Relaxed structures from a DFT study of the reaction PH2* → PH* + H* (decomposition of an adsorbed fragment; the group's H moves to a surface Si atom that is two bonds from its site, and its P atom bonds to a surface Si atom that is two bonds from its site) at the two atoms of one dimer (Si-PH2 and Si-H) on otherwise clean Si(001)-2×1, strained by +3.0% in its plane

They can include metastable forms and reference structures, such as a clean host or a free molecule. Learned potentials proposed many of the starting structures, and made any amorphous part.

A slab (H35PSi112), relaxed in r2SCAN+rVV10 with the first 64 atoms held:
148
Lattice="15.836 0 0 0 15.836 0 0 0 25" pbc="T T F"
H 1.98 0.826 6
H 5.939 0.826 6
H 9.898 0.826 6
H 13.857 0.826 6
H 1.98 3.134 6
H 5.939 3.134 6
H 9.898 3.134 6
H 13.857 3.134 6
H 1.98 4.785 6
H 5.939 4.785 6
H 9.898 4.785 6
H 13.857 4.785 6
H 1.98 7.093 6
H 5.939 7.093 6
H 9.898 7.093 6
H 13.857 7.093 6
H 1.98 8.744 6
H 5.939 8.744 6
H 9.898 8.744 6
H 13.857 8.744 6
H 1.98 11.052 6
H 5.939 11.052 6
H 9.898 11.052 6
H 13.857 11.052 6
H 1.98 12.703 6
H 5.939 12.703 6
H 9.898 12.703 6
H 13.857 12.703 6
H 1.98 15.011 6
H 5.939 15.011 6
H 9.898 15.011 6
H 13.857 15.011 6
Si 1.98 1.98 6.943
Si 5.939 1.98 6.943
Si 9.898 1.98 6.943
Si 13.857 1.98 6.943
Si 1.98 5.939 6.943
Si 5.939 5.939 6.943
Si 9.898 5.939 6.943
Si 13.857 5.939 6.943
Si 1.98 9.898 6.943
Si 5.939 9.898 6.943
Si 9.898 9.898 6.943
Si 13.857 9.898 6.943
Si 1.98 13.857 6.943
Si 5.939 13.857 6.943
Si 9.898 13.857 6.943
Si 13.857 13.857 6.943
Si 0 1.98 8.273
Si 3.959 1.98 8.273
Si 7.918 1.98 8.273
Si 11.877 1.98 8.273
Si 0 5.939 8.273
Si 3.959 5.939 8.273
Si 7.918 5.939 8.273
Si 11.877 5.939 8.273
Si 0 9.898 8.273
Si 3.959 9.898 8.273
Si 7.918 9.898 8.273
Si 11.877 9.898 8.273
Si 0 13.857 8.273
Si 3.959 13.857 8.273
Si 7.918 13.857 8.273
Si 11.877 13.857 8.273
Si 15.775 -0.001 9.596
Si 4.015 3.964 9.603
Si 7.898 3.965 9.615
Si 11.889 3.97 9.634
Si 15.805 3.961 9.61
Si 3.972 7.91 9.59
Si 7.875 7.915 9.592
Si 11.928 7.904 9.573
Si 15.795 7.915 9.585
Si 4.001 11.886 9.577
Si 7.894 11.881 9.584
Si 11.947 11.893 9.581
Si 15.824 11.881 9.599
Si 3.985 15.832 9.617
Si 7.879 15.83 9.623
Si 11.871 15.825 9.625
Si 1.946 0.001 10.821
Si 2.003 3.96 10.822
Si 1.955 7.917 10.82
Si 9.916 7.885 10.772
Si 2.011 11.881 10.82
Si 9.93 11.911 10.772
Si 9.876 3.994 10.909
Si 9.863 15.801 10.909
Si 5.961 3.973 11.048
Si 5.909 7.897 11.006
Si 13.86 7.913 11.006
Si 5.936 11.898 10.986
Si 13.888 11.884 11.025
Si 13.829 15.831 11.033
Si 13.857 3.965 11.052
Si 5.933 15.823 11.066
Si 10.019 9.897 11.913
Si 1.972 1.98 12.106
Si 1.975 5.94 12.106
Si 1.999 9.899 12.1
Si 1.973 13.858 12.107
Si 9.872 1.979 12.168
Si 9.859 6.003 12.195
Si 9.857 13.792 12.195
Si 5.904 9.907 12.302
Si 5.921 1.989 12.43
Si 13.854 1.97 12.427
Si 13.855 5.961 12.424
Si 13.901 9.889 12.375
Si 13.853 13.854 12.425
Si 5.94 5.956 12.454
Si 5.938 13.819 12.453
Si 8.104 9.899 13.196
Si 11.783 9.895 13.502
Si 0.125 1.879 13.627
Si 11.751 1.977 13.64
Si 3.816 2.081 13.627
Si 3.823 5.84 13.624
Si 0.128 6.048 13.625
Si 11.748 6.009 13.637
Si 0.147 9.798 13.607
Si 3.855 9.999 13.615
Si 3.82 13.748 13.625
Si 11.746 13.792 13.639
Si 0.125 13.955 13.628
Si 8.007 1.984 13.656
Si 8.008 6.095 13.755
Si 8.006 13.692 13.755
Si 0.998 3.964 14.332
Si 2.961 7.924 14.326
Si 1.015 11.876 14.325
Si 2.949 15.831 14.336
Si 8.741 4.014 14.636
Si 11.033 3.994 14.639
Si 8.731 15.781 14.626
Si 11.021 15.801 14.641
Si 8.713 8.248 14.744
Si 8.72 11.546 14.747
Si 11.113 8.01 14.76
Si 11.12 11.784 14.758
Si 0.725 -0.001 14.984
Si 3.221 3.962 14.983
Si 0.737 7.929 14.979
Si 3.238 11.869 14.983
H 11.601 8.084 16.169
P 7.968 9.897 16.249
H 11.611 11.712 16.166
H 8.936 9.894 17.294
